Relaxed structures from a DFT study of EtSH adsorbed on GaN(0001), with OH on three in four of the top Ga atoms and H2O on the rest

They can include metastable forms and reference structures, such as a clean host or a free molecule. Learned potentials proposed many of the starting structures, and made any amorphous part.

A slab (C2Ga48H30N48O12S), relaxed in r2SCAN+rVV10 with the first 57 atoms held:
141
Lattice="11.0056 0 0 -5.5028 9.5311 0 0 0 33" pbc="T T F"
H 1.828 0.011 5
H -0.904 1.588 5.001
H 1.827 3.166 5.001
H 7.331 3.188 5
H 4.599 4.765 5.001
H 7.33 6.343 5
H 1.828 6.365 5.001
H -0.904 7.942 5.001
H 1.827 9.52 5.001
N 7.339 0.003 6.021
N 4.586 1.588 5.954
N 10.085 1.588 6.021
N 1.836 3.18 6.021
N 7.339 3.174 6.02
N -0.917 4.766 5.954
N 4.582 4.765 6.021
N -3.667 6.357 6.02
N 1.836 6.351 6.021
N -0.921 7.942 6.021
N 4.586 7.942 5.954
N -3.667 9.528 6.02
Ga 3.708 0.068 6.604
Ga 0.917 1.588 6.64
Ga 6.341 1.589 6.604
Ga 3.708 3.109 6.604
Ga -1.795 3.245 6.604
Ga 0.839 4.766 6.604
Ga 6.42 4.765 6.64
Ga -1.795 6.286 6.604
Ga 3.708 6.422 6.604
Ga 0.917 7.942 6.64
Ga 6.342 7.943 6.604
Ga 3.708 9.463 6.603
N 3.668 0 8.56
N 9.171 0 8.56
N 0.917 1.589 8.56
N 6.42 1.589 8.56
N -1.834 3.177 8.56
N 3.668 3.177 8.56
N 0.917 4.766 8.56
N 6.42 4.766 8.56
N -1.834 6.354 8.56
N 3.668 6.354 8.56
N -4.586 7.943 8.56
N 0.917 7.943 8.56
Ga 1.834 0 9.198
Ga 7.337 0 9.198
Ga -0.917 1.589 9.198
Ga 4.586 1.589 9.198
Ga 1.834 3.177 9.198
Ga 7.337 3.177 9.198
Ga -0.917 4.766 9.198
Ga 4.586 4.766 9.198
Ga -3.668 6.354 9.198
Ga 1.834 6.354 9.198
Ga -0.917 7.943 9.198
Ga 4.586 7.943 9.198
N -0.912 1.6 11.131
N 1.837 3.173 11.143
N 7.336 3.163 11.145
N -0.916 4.775 11.14
N 4.586 4.769 11.143
N 7.337 6.34 11.133
N 1.828 6.357 11.141
N -0.912 7.94 11.143
N 4.583 7.956 11.135
N -3.667 9.525 11.128
N 7.325 0 11.154
N 4.592 1.591 11.157
Ga 9.167 0.022 11.773
Ga 0.92 1.575 11.777
Ga 6.42 1.587 11.836
Ga -1.83 3.19 11.79
Ga 3.671 3.178 11.787
Ga 0.913 4.764 11.786
Ga 6.427 4.751 11.784
Ga -1.839 6.356 11.802
Ga 3.664 6.369 11.764
Ga -4.58 7.931 11.765
Ga 0.914 7.939 11.815
Ga -1.835 9.526 11.786
N 9.177 0.043 13.708
N 0.934 1.564 13.708
N -1.824 3.201 13.72
N 6.419 4.733 13.718
N 0.922 4.755 13.731
N -1.857 6.357 13.745
N 3.675 6.389 13.709
N 6.421 7.92 13.695
N -1.844 9.523 13.715
N 6.415 1.579 13.824
N 3.669 3.198 13.757
N 0.916 7.922 13.767
Ga 1.821 3.163 14.306
Ga 4.597 4.793 14.282
Ga 4.596 7.983 14.266
Ga -0.898 1.625 14.36
Ga 4.553 1.574 14.394
Ga 7.367 3.176 14.422
Ga -0.915 4.78 14.402
Ga 1.847 6.335 14.385
Ga 7.314 6.34 14.38
Ga -0.937 7.941 14.393
Ga -3.669 9.505 14.368
Ga 1.855 9.503 14.411
O 4.135 1.572 16.195
O -0.613 1.796 16.17
O 1.836 2.863 16.226
O 7.743 3.453 16.2
O -0.665 5.074 16.196
O 4.577 5.082 16.201
O 2.175 6.109 16.189
O 6.962 6.236 16.197
O -1.018 8.181 16.211
O 4.663 8.233 16.186
O -3.965 9.35 16.191
O 2.233 9.344 16.21
H 2.632 2.264 16.406
H 0.972 2.394 16.437
H 3.696 5.543 16.407
H 5.384 5.66 16.394
H 5.523 8.745 16.381
H 3.84 8.756 16.424
H 4.131 0.647 16.497
H 7.36 5.395 16.491
H 9.619 2.204 16.585
H 1.433 5.642 16.602
H -0.954 7.32 16.649
H -3.363 8.683 16.554
H -1.333 4.599 16.705
H 1.602 8.763 16.654
H 7.227 2.986 16.887
H 5.934 1.146 17.747
H 4.615 3.351 18.134
S 6.431 1.908 18.735
H 3.488 1.217 18.845
C 4.895 2.842 19.055
C 3.765 1.977 19.578
H 2.882 2.59 19.774
H 5.186 3.598 19.787
H 4.047 1.47 20.501

A slab (C2Ga48H30N48O12S), relaxed in r2SCAN+rVV10 with the first 57 atoms held:
141
Lattice="11.0056 0 0 -5.5028 9.5311 0 0 0 33" pbc="T T F"
H 1.828 0.011 5
H -0.904 1.588 5.001
H 1.827 3.166 5.001
H 7.331 3.188 5
H 4.599 4.765 5.001
H 7.33 6.343 5
H 1.828 6.365 5.001
H -0.904 7.942 5.001
H 1.827 9.52 5.001
N 7.339 0.003 6.021
N 4.586 1.588 5.954
N 10.085 1.588 6.021
N 1.836 3.18 6.021
N 7.339 3.174 6.02
N -0.917 4.766 5.954
N 4.582 4.765 6.021
N -3.667 6.357 6.02
N 1.836 6.351 6.021
N -0.921 7.942 6.021
N 4.586 7.942 5.954
N -3.667 9.528 6.02
Ga 3.708 0.068 6.604
Ga 0.917 1.588 6.64
Ga 6.341 1.589 6.604
Ga 3.708 3.109 6.604
Ga -1.795 3.245 6.604
Ga 0.839 4.766 6.604
Ga 6.42 4.765 6.64
Ga -1.795 6.286 6.604
Ga 3.708 6.422 6.604
Ga 0.917 7.942 6.64
Ga 6.342 7.943 6.604
Ga 3.708 9.463 6.603
N 3.668 0 8.56
N 9.171 0 8.56
N 0.917 1.589 8.56
N 6.42 1.589 8.56
N -1.834 3.177 8.56
N 3.668 3.177 8.56
N 0.917 4.766 8.56
N 6.42 4.766 8.56
N -1.834 6.354 8.56
N 3.668 6.354 8.56
N -4.586 7.943 8.56
N 0.917 7.943 8.56
Ga 1.834 0 9.198
Ga 7.337 0 9.198
Ga -0.917 1.589 9.198
Ga 4.586 1.589 9.198
Ga 1.834 3.177 9.198
Ga 7.337 3.177 9.198
Ga -0.917 4.766 9.198
Ga 4.586 4.766 9.198
Ga -3.668 6.354 9.198
Ga 1.834 6.354 9.198
Ga -0.917 7.943 9.198
Ga 4.586 7.943 9.198
N -0.911 1.6 11.13
N 1.837 3.173 11.143
N 7.336 3.164 11.146
N -0.916 4.776 11.139
N 4.586 4.768 11.145
N 7.337 6.34 11.133
N 1.829 6.357 11.14
N -0.913 7.941 11.143
N 4.583 7.955 11.135
N -3.666 9.524 11.129
N 7.325 0.001 11.153
N 4.591 1.592 11.158
Ga 9.167 0.022 11.772
Ga 0.92 1.575 11.776
Ga 6.42 1.587 11.836
Ga -1.829 3.19 11.787
Ga 3.67 3.177 11.79
Ga 0.913 4.765 11.785
Ga 6.427 4.752 11.787
Ga -1.838 6.357 11.801
Ga 3.664 6.368 11.764
Ga -4.58 7.932 11.765
Ga 0.914 7.939 11.814
Ga -1.835 9.527 11.79
N 9.176 0.041 13.707
N 0.934 1.564 13.705
N -1.819 3.201 13.713
N 6.418 4.735 13.725
N 0.922 4.756 13.729
N -1.856 6.358 13.743
N 3.675 6.388 13.71
N 6.42 7.92 13.695
N -1.844 9.524 13.721
N 6.415 1.582 13.823
N 3.668 3.197 13.762
N 0.918 7.922 13.764
Ga 1.818 3.163 14.305
Ga 4.595 4.794 14.285
Ga 4.596 7.982 14.265
Ga -0.898 1.623 14.355
Ga 4.555 1.575 14.4
Ga 7.375 3.179 14.419
Ga -0.915 4.781 14.399
Ga 1.847 6.336 14.386
Ga 7.317 6.341 14.38
Ga -0.934 7.941 14.393
Ga -3.671 9.505 14.37
Ga 1.854 9.506 14.407
O 4.147 1.576 16.207
O -0.643 1.809 16.17
O 1.79 2.866 16.226
O 7.821 3.396 16.188
O -0.67 5.081 16.194
O 4.57 5.065 16.207
O 2.179 6.085 16.186
O 6.965 6.291 16.197
O -0.985 8.169 16.213
O 4.645 8.228 16.186
O 2.226 9.324 16.204
O -3.985 9.369 16.189
H 2.563 2.263 16.434
H 0.911 2.407 16.425
H 3.681 5.518 16.412
H 5.361 5.645 16.423
H 3.809 8.734 16.419
H 5.492 8.755 16.383
H 4.177 0.658 16.525
H 9.576 2.238 16.542
H 7.44 5.528 16.561
H 1.434 5.621 16.599
H -0.929 7.301 16.64
H -3.409 8.685 16.561
H -1.318 4.572 16.697
H 1.547 8.806 16.654
H 7.129 3.289 16.872
H 5.107 2.462 17.734
H 7.537 1.322 18.135
H -0.066 9.523 18.452
S 5.89 2.988 18.707
C 6.897 1.49 19.002
C 6.067 0.256 19.303
H 1.22 8.936 19.511
H 7.535 1.753 19.848
H 5.42 0.412 20.167

A slab (C2Ga48H30N48O12S), relaxed in r2SCAN+rVV10 with the first 57 atoms held:
141
Lattice="11.0056 0 0 -5.5028 9.5311 0 0 0 33" pbc="T T F"
H 1.828 0.011 5
H -0.904 1.588 5.001
H 1.827 3.166 5.001
H 7.331 3.188 5
H 4.599 4.765 5.001
H 7.33 6.343 5
H 1.828 6.365 5.001
H -0.904 7.942 5.001
H 1.827 9.52 5.001
N 7.339 0.003 6.021
N 4.586 1.588 5.954
N 10.085 1.588 6.021
N 1.836 3.18 6.021
N 7.339 3.174 6.02
N -0.917 4.766 5.954
N 4.582 4.765 6.021
N -3.667 6.357 6.02
N 1.836 6.351 6.021
N -0.921 7.942 6.021
N 4.586 7.942 5.954
N -3.667 9.528 6.02
Ga 3.708 0.068 6.604
Ga 0.917 1.588 6.64
Ga 6.341 1.589 6.604
Ga 3.708 3.109 6.604
Ga -1.795 3.245 6.604
Ga 0.839 4.766 6.604
Ga 6.42 4.765 6.64
Ga -1.795 6.286 6.604
Ga 3.708 6.422 6.604
Ga 0.917 7.942 6.64
Ga 6.342 7.943 6.604
Ga 3.708 9.463 6.603
N 3.668 0 8.56
N 9.171 0 8.56
N 0.917 1.589 8.56
N 6.42 1.589 8.56
N -1.834 3.177 8.56
N 3.668 3.177 8.56
N 0.917 4.766 8.56
N 6.42 4.766 8.56
N -1.834 6.354 8.56
N 3.668 6.354 8.56
N -4.586 7.943 8.56
N 0.917 7.943 8.56
Ga 1.834 0 9.198
Ga 7.337 0 9.198
Ga -0.917 1.589 9.198
Ga 4.586 1.589 9.198
Ga 1.834 3.177 9.198
Ga 7.337 3.177 9.198
Ga -0.917 4.766 9.198
Ga 4.586 4.766 9.198
Ga -3.668 6.354 9.198
Ga 1.834 6.354 9.198
Ga -0.917 7.943 9.198
Ga 4.586 7.943 9.198
N -0.911 1.6 11.131
N 1.837 3.173 11.143
N 7.337 3.163 11.145
N -0.916 4.775 11.14
N 4.586 4.769 11.143
N 7.338 6.34 11.132
N 1.829 6.357 11.141
N -0.912 7.94 11.144
N 4.584 7.956 11.135
N -3.666 9.525 11.129
N 7.325 0 11.154
N 4.592 1.591 11.157
Ga 9.167 0.022 11.773
Ga 0.92 1.575 11.777
Ga 6.42 1.587 11.837
Ga -1.829 3.19 11.789
Ga 3.671 3.177 11.788
Ga 0.914 4.765 11.785
Ga 6.428 4.752 11.784
Ga -1.838 6.357 11.802
Ga 3.665 6.369 11.764
Ga -4.58 7.932 11.764
Ga 0.914 7.939 11.816
Ga -1.834 9.527 11.788
N 9.178 0.043 13.708
N 0.934 1.565 13.707
N -1.823 3.201 13.719
N 6.419 4.734 13.716
N 0.923 4.755 13.731
N -1.857 6.358 13.745
N 3.675 6.389 13.709
N 6.421 7.92 13.695
N -1.843 9.525 13.718
N 6.415 1.579 13.825
N 3.67 3.197 13.758
N 0.916 7.923 13.768
Ga 1.822 3.164 14.305
Ga 4.597 4.793 14.281
Ga 4.597 7.983 14.266
Ga -0.897 1.625 14.359
Ga 4.554 1.575 14.4
Ga 7.367 3.177 14.419
Ga -0.914 4.78 14.402
Ga 1.847 6.336 14.385
Ga 7.314 6.34 14.381
Ga -0.937 7.941 14.394
Ga -3.669 9.505 14.369
Ga 1.857 9.504 14.411
O 4.137 1.581 16.204
O -0.609 1.79 16.17
O 1.841 2.863 16.223
O 7.73 3.469 16.196
O -0.66 5.071 16.196
O 4.572 5.081 16.2
O 2.173 6.105 16.19
O 6.966 6.225 16.198
O -1.012 8.179 16.213
O 4.665 8.229 16.186
O -3.963 9.347 16.19
O 2.237 9.343 16.209
H 2.639 2.264 16.402
H 0.979 2.391 16.436
H 3.688 5.54 16.404
H 5.377 5.66 16.396
H 5.526 8.74 16.381
H 3.843 8.751 16.425
H 4.135 0.659 16.513
H 7.346 5.367 16.471
H 9.627 2.197 16.591
H 1.428 5.638 16.599
H -0.95 7.317 16.648
H -3.352 8.691 16.557
H -1.336 4.605 16.704
H 1.593 8.779 16.655
H 7.266 2.946 16.883
H 5.881 1.137 17.924
H 4.622 3.236 18.056
H 6.363 4.915 18.709
S 6.527 1.972 18.752
C 5.147 3.147 19.005
C 5.696 4.487 19.459
H 4.875 5.189 19.62
H 4.469 2.73 19.75
H 6.25 4.4 20.395
